Relaxed surfaces of NiAs2O6 (P-31m)

Miller indices refer to the conventional cell with roughly a = 4.8 Å, c = 4.4 Å. A slab's termination, or an adsorbate's site, needn't be the most stable one. Unless it was free, the lattice is the bulk crystal's, which may come from another functional.

A (0001) slab with H2O added as an adsorbate (16 As, 2 H, 8 Ni and 49 O atoms), relaxed in r2SCAN+U with the first 22 atoms held:
75
Lattice="4.7743 8.2693 0 -4.7743 8.2693 0 0 0 22.877" pbc="T T F"
Ni -0.001 0.001 6.317
Ni -0.002 8.271 6.318
O 0.592 4.136 6.948
O -1.481 5.723 6.929
O 3.293 5.724 6.93
O -3.864 6.73 6.903
O 0.909 6.731 6.904
O -1.795 8.271 6.896
O 2.98 8.271 6.895
O -3.865 9.81 6.904
O 0.909 9.811 6.905
O -1.482 10.819 6.929
O 3.293 10.818 6.929
O 0.593 12.405 6.947
As -0.023 2.797 7.932
As -0.022 5.475 7.932
As -0.023 11.067 7.932
As -0.023 13.744 7.932
As -2.361 6.853 7.978
As 2.413 6.853 7.978
As -2.362 9.687 7.979
As 2.413 9.687 7.978
O -3.059 8.27 8.918
O 1.72 8.27 8.918
O -0.829 1.463 8.966
O 1.512 2.642 8.959
O -0.693 4.135 8.998
O 1.514 5.628 8.958
O -0.83 6.805 8.965
O -0.831 9.735 8.969
O 1.512 10.911 8.957
O -0.694 12.405 8.996
O 1.512 13.899 8.958
O -0.829 15.077 8.964
Ni 2.373 4.138 10.177
Ni -4.769 8.26 10.209
Ni 0.024 8.263 10.201
Ni 2.36 12.41 10.17
O -1.549 5.585 11.416
O 3.221 5.612 11.391
O -3.903 6.765 11.425
O 0.865 6.775 11.413
O -1.696 8.239 11.352
O 3.069 8.27 11.382
O -3.888 9.783 11.439
O 0.857 9.77 11.43
O -1.58 10.937 11.425
O 3.194 10.928 11.383
O 0.681 4.114 11.47
O 0.661 12.399 11.459
As -0.078 2.736 12.353
As -0.006 5.554 12.424
As -2.373 6.894 12.444
As -2.321 9.565 12.392
As 2.384 9.593 12.445
As -0.038 11.009 12.431
As -0.048 13.806 12.409
As 2.401 6.912 12.451
O -0.901 1.593 13.427
O 1.497 5.663 13.447
O -2.976 8.275 13.408
O 1.791 8.263 13.435
O -0.904 9.825 13.432
O -0.906 14.96 13.445
O -0.613 4.125 13.458
O -0.914 6.68 13.453
O 1.479 10.864 13.482
O -0.627 12.413 13.466
O 1.471 13.94 13.481
O 1.481 2.609 13.552
Ni 2.384 12.405 14.083
H 1.228 2.195 14.408
Ni 2.421 4.237 14.459
O 1.7 3.486 15.958
H 1.798 3.873 16.828

A (0001) slab with H2O added as an adsorbate (16 As, 2 H, 8 Ni and 49 O atoms, net moment 2 μB), relaxed in r2SCAN+U with the first 22 atoms held:
75
Lattice="4.7743 8.2693 0 -4.7743 8.2693 0 0 0 22.877" pbc="T T F"
Ni -0.001 0.001 6.317
Ni -0.002 8.271 6.318
O 0.592 4.136 6.948
O -1.481 5.723 6.929
O 3.293 5.724 6.93
O -3.864 6.73 6.903
O 0.909 6.731 6.904
O -1.795 8.271 6.896
O 2.98 8.271 6.895
O -3.865 9.81 6.904
O 0.909 9.811 6.905
O -1.482 10.819 6.929
O 3.293 10.818 6.929
O 0.593 12.405 6.947
As -0.023 2.797 7.932
As -0.022 5.475 7.932
As -0.023 11.067 7.932
As -0.023 13.744 7.932
As -2.361 6.853 7.978
As 2.413 6.853 7.978
As -2.362 9.687 7.979
As 2.413 9.687 7.978
O -3.054 8.27 8.92
O 1.716 8.27 8.917
O -0.831 1.464 8.966
O 1.513 2.642 8.959
O -0.696 4.136 8.992
O 1.514 5.628 8.957
O -0.829 6.807 8.967
O -0.832 9.736 8.969
O 1.512 10.91 8.958
O -0.694 12.405 8.996
O 1.513 13.899 8.958
O -0.829 15.077 8.963
Ni 2.368 4.141 10.177
Ni -4.767 8.263 10.204
Ni 0.012 8.27 10.208
Ni 2.373 12.406 10.17
O 0.855 1.48 11.411
O 0.637 4.115 11.432
O -1.553 5.608 11.409
O -3.885 6.79 11.427
O 0.88 6.754 11.422
O -1.687 8.288 11.396
O 3.058 8.264 11.374
O 0.845 9.764 11.436
O -1.564 10.946 11.423
O 3.191 10.925 11.408
O 0.685 12.416 11.445
O -1.535 13.879 11.391
As -0.057 2.708 12.392
As -0.02 5.525 12.391
As 2.419 6.907 12.436
As -2.393 9.628 12.434
As 2.383 9.588 12.447
As -0.029 11.031 12.397
As -0.017 13.832 12.406
As -2.345 6.937 12.452
O 1.523 5.579 13.441
O -0.876 6.676 13.448
O 1.776 8.236 13.428
O -2.958 8.283 13.446
O 3.841 9.839 13.444
O -0.895 14.978 13.435
O 1.417 2.597 13.457
O -0.622 4.125 13.468
O -3.279 5.696 13.479
O -0.909 9.869 13.458
O 1.463 10.855 13.482
O -0.568 12.444 13.469
Ni 2.367 12.403 14.055
Ni 2.335 4.129 14.234
H -1.266 10.531 14.834
O -1.759 11.154 15.474
H -2.501 10.612 15.779

A (0001) slab with H2O added as an adsorbate (16 As, 2 H, 8 Ni and 49 O atoms), relaxed in r2SCAN+U with the first 22 atoms held:
75
Lattice="4.7743 8.2693 0 -4.7743 8.2693 0 0 0 22.877" pbc="T T F"
Ni -0.001 0.001 6.317
Ni -0.002 8.271 6.318
O 0.592 4.136 6.948
O -1.481 5.723 6.929
O 3.293 5.724 6.93
O -3.864 6.73 6.903
O 0.909 6.731 6.904
O -1.795 8.271 6.896
O 2.98 8.271 6.895
O -3.865 9.81 6.904
O 0.909 9.811 6.905
O -1.482 10.819 6.929
O 3.293 10.818 6.929
O 0.593 12.405 6.947
As -0.023 2.797 7.932
As -0.022 5.475 7.932
As -0.023 11.067 7.932
As -0.023 13.744 7.932
As -2.361 6.853 7.978
As 2.413 6.853 7.978
As -2.362 9.687 7.979
As 2.413 9.687 7.978
O -3.056 8.27 8.919
O 1.719 8.27 8.919
O -0.831 1.465 8.967
O 1.513 2.644 8.957
O -0.695 4.135 8.994
O 1.513 5.63 8.959
O -0.83 6.805 8.968
O -0.83 9.732 8.965
O 1.513 10.911 8.958
O -0.695 12.405 8.995
O 1.513 13.899 8.958
O -0.83 15.076 8.965
Ni 2.369 4.139 10.175
Ni -4.767 8.265 10.204
Ni 0.013 8.268 10.205
Ni 2.374 12.406 10.171
O 0.652 4.137 11.443
O -1.56 5.6 11.42
O 3.216 5.608 11.4
O -3.904 6.779 11.427
O 0.868 6.778 11.427
O -1.695 8.269 11.388
O 3.072 8.266 11.388
O -3.912 9.754 11.403
O 0.867 9.759 11.426
O -1.551 10.922 11.398
O 3.209 10.938 11.412
O 0.673 12.408 11.445
As -0.027 2.72 12.389
As -0.022 5.548 12.407
As -2.382 9.613 12.426
As 2.408 9.602 12.449
As -0.026 11.002 12.385
As -0.037 13.817 12.398
As -2.368 6.927 12.451
As 2.403 6.921 12.454
O -0.906 1.588 13.447
O 1.476 2.604 13.433
O -2.976 8.278 13.435
O 1.793 8.267 13.439
O -0.902 9.849 13.448
O -0.61 12.401 13.448
O -0.594 4.13 13.485
O 1.485 5.655 13.466
O -0.91 6.677 13.459
O 1.47 10.864 13.475
O 1.469 13.944 13.478
O -0.909 14.949 13.452
Ni 2.386 12.405 14.047
Ni 2.381 4.134 14.229
H -1.253 10.513 14.997
O -1.699 11.127 15.645
H -2.408 10.591 16.019

A (0001) slab with NH3 added as an adsorbate (16 As, 3 H, 1 N, 8 Ni and 48 O atoms, net moment 2 μB), relaxed in r2SCAN+U with the first 22 atoms held:
76
Lattice="4.7743 8.2693 0 -4.7743 8.2693 0 0 0 22.877" pbc="T T F"
Ni -0.001 0.001 6.317
Ni -0.002 8.271 6.318
O 0.592 4.136 6.948
O -1.481 5.723 6.929
O 3.293 5.724 6.93
O -3.864 6.73 6.903
O 0.909 6.731 6.904
O -1.795 8.271 6.896
O 2.98 8.271 6.895
O -3.865 9.81 6.904
O 0.909 9.811 6.905
O -1.482 10.819 6.929
O 3.293 10.818 6.929
O 0.593 12.405 6.947
As -0.023 2.797 7.932
As -0.022 5.475 7.932
As -0.023 11.067 7.932
As -0.023 13.744 7.932
As -2.361 6.853 7.978
As 2.413 6.853 7.978
As -2.362 9.687 7.979
As 2.413 9.687 7.978
O -3.055 8.27 8.919
O 1.717 8.27 8.918
O -0.831 1.465 8.967
O 1.513 2.642 8.959
O -0.696 4.135 8.992
O 1.514 5.628 8.957
O -0.829 6.807 8.967
O -0.831 9.736 8.968
O 1.512 10.911 8.958
O -0.693 12.405 8.997
O 1.513 13.898 8.958
O -0.829 15.077 8.964
Ni 2.369 4.139 10.176
Ni -4.764 8.264 10.203
Ni 0.012 8.273 10.208
Ni 2.372 12.403 10.171
O 0.642 4.115 11.431
O -1.555 5.602 11.409
O 3.24 5.611 11.392
O -3.888 6.784 11.429
O 0.878 6.761 11.413
O -1.695 8.281 11.387
O 3.063 8.268 11.375
O -3.918 9.746 11.415
O 0.854 9.769 11.43
O -1.566 10.948 11.418
O 3.197 10.931 11.416
O 0.681 12.412 11.46
As -0.043 2.705 12.399
As -0.017 5.528 12.381
As -2.347 6.937 12.447
As 2.418 6.912 12.431
As -2.388 9.625 12.439
As 2.386 9.593 12.446
As -0.038 11.02 12.402
As -0.021 13.829 12.411
O 1.523 5.591 13.426
O -0.877 6.673 13.443
O 1.777 8.24 13.426
O -2.957 8.275 13.445
O -0.902 9.846 13.437
O -0.898 14.979 13.439
O 1.43 2.591 13.462
O -0.607 4.128 13.472
O -3.28 5.694 13.484
O 3.84 9.844 13.451
O 1.459 10.853 13.49
O -0.578 12.441 13.484
Ni 2.379 12.401 14.027
Ni 2.338 4.159 14.256
H -1.293 10.512 15.04
N -1.82 11.219 15.582
H -2.599 10.745 16.028
H -1.223 11.636 16.286

A (0001) slab with NH3 added as an adsorbate (16 As, 3 H, 1 N, 8 Ni and 48 O atoms), relaxed in r2SCAN+U with the first 22 atoms held:
76
Lattice="4.7743 8.2693 0 -4.7743 8.2693 0 0 0 22.877" pbc="T T F"
Ni -0.001 0.001 6.317
Ni -0.002 8.271 6.318
O 0.592 4.136 6.948
O -1.481 5.723 6.929
O 3.293 5.724 6.93
O -3.864 6.73 6.903
O 0.909 6.731 6.904
O -1.795 8.271 6.896
O 2.98 8.271 6.895
O -3.865 9.81 6.904
O 0.909 9.811 6.905
O -1.482 10.819 6.929
O 3.293 10.818 6.929
O 0.593 12.405 6.947
As -0.023 2.797 7.932
As -0.022 5.475 7.932
As -0.023 11.067 7.932
As -0.023 13.744 7.932
As -2.361 6.853 7.978
As 2.413 6.853 7.978
As -2.362 9.687 7.979
As 2.413 9.687 7.978
O -3.057 8.27 8.918
O 1.719 8.27 8.919
O -0.831 1.465 8.967
O 1.513 2.643 8.957
O -0.695 4.135 8.994
O 1.513 5.629 8.958
O -0.83 6.806 8.967
O -0.829 9.732 8.965
O 1.513 10.912 8.958
O -0.694 12.405 8.996
O 1.513 13.899 8.959
O -0.83 15.076 8.965
Ni 2.369 4.138 10.174
Ni -4.767 8.266 10.204
Ni 0.011 8.27 10.206
Ni 2.371 12.405 10.172
O 0.652 4.138 11.442
O -1.565 5.597 11.42
O 3.214 5.609 11.403
O -3.91 6.775 11.43
O 0.865 6.782 11.421
O -1.703 8.265 11.383
O 3.074 8.269 11.389
O -3.913 9.754 11.405
O 0.87 9.765 11.425
O -1.555 10.925 11.396
O 3.21 10.942 11.418
O 0.671 12.406 11.454
As -0.021 2.719 12.393
As -0.023 5.551 12.399
As -2.373 6.929 12.448
As -2.379 9.613 12.43
As 2.406 9.606 12.448
As -0.035 10.997 12.392
As -0.042 13.812 12.404
As 2.401 6.924 12.451
O 1.48 2.603 13.436
O -2.98 8.276 13.435
O 1.792 8.269 13.439
O -0.903 9.838 13.436
O -0.908 1.592 13.452
O -0.587 4.133 13.486
O 1.48 5.662 13.458
O -0.914 6.677 13.455
O 1.467 10.862 13.482
O -0.614 12.399 13.459
O 1.466 13.945 13.483
O -0.915 14.947 13.457
Ni -2.383 4.135 14.023
Ni 2.366 4.15 14.25
H -1.313 10.516 15.241
N -1.849 11.212 15.774
H -2.632 10.719 16.189
H -1.267 11.577 16.517

A (0001) slab (16 As, 8 Ni and 48 O atoms), relaxed in r2SCAN+U with the first 22 atoms held:
72
Lattice="4.7743 8.2693 0 -4.7743 8.2693 0 0 0 22.877" pbc="T T F"
Ni -0.001 0.001 6.317
Ni -0.002 8.271 6.318
O 0.592 4.136 6.948
O -1.481 5.723 6.929
O 3.293 5.724 6.93
O -3.864 6.73 6.903
O 0.909 6.731 6.904
O -1.795 8.271 6.896
O 2.98 8.271 6.895
O -3.865 9.81 6.904
O 0.909 9.811 6.905
O -1.482 10.819 6.929
O 3.293 10.818 6.929
O 0.593 12.405 6.947
As -0.023 2.797 7.932
As -0.022 5.475 7.932
As -0.023 11.067 7.932
As -0.023 13.744 7.932
As -2.361 6.853 7.978
As 2.413 6.853 7.978
As -2.362 9.687 7.979
As 2.413 9.687 7.978
O -3.056 8.27 8.918
O 1.718 8.27 8.918
O -0.831 1.465 8.967
O 1.513 2.642 8.958
O -0.693 4.135 8.996
O 1.513 5.629 8.958
O -0.83 6.806 8.967
O -0.831 9.735 8.967
O 1.513 10.912 8.957
O -0.693 12.405 8.996
O 1.513 13.898 8.958
O -0.83 15.075 8.967
Ni 2.37 4.135 10.172
Ni -4.764 8.27 10.205
Ni 0.01 8.27 10.206
Ni 2.37 12.404 10.173
O -1.565 5.599 11.411
O 3.21 5.599 11.411
O -3.908 6.777 11.42
O 0.867 6.776 11.42
O -1.701 8.269 11.382
O 3.074 8.27 11.382
O -3.906 9.763 11.421
O 0.868 9.762 11.42
O -1.563 10.939 11.411
O 3.211 10.94 11.411
O 0.662 4.135 11.459
O 0.661 12.404 11.459
As -0.032 2.718 12.4
As -0.034 5.551 12.399
As -2.372 6.93 12.446
As 2.403 6.93 12.446
As -2.37 9.607 12.446
As 2.404 9.608 12.446
As -0.032 10.986 12.4
As -0.033 13.82 12.399
O -0.912 1.587 13.45
O -0.914 6.681 13.449
O -2.986 8.27 13.431
O 1.788 8.269 13.431
O -0.911 9.854 13.449
O -0.913 14.95 13.449
O 1.472 2.595 13.474
O -0.601 4.134 13.482
O 1.47 5.675 13.474
O 1.471 10.864 13.473
O -0.6 12.403 13.483
O 1.47 13.943 13.474
Ni 2.381 4.135 14.061
Ni 2.382 12.403 14.061
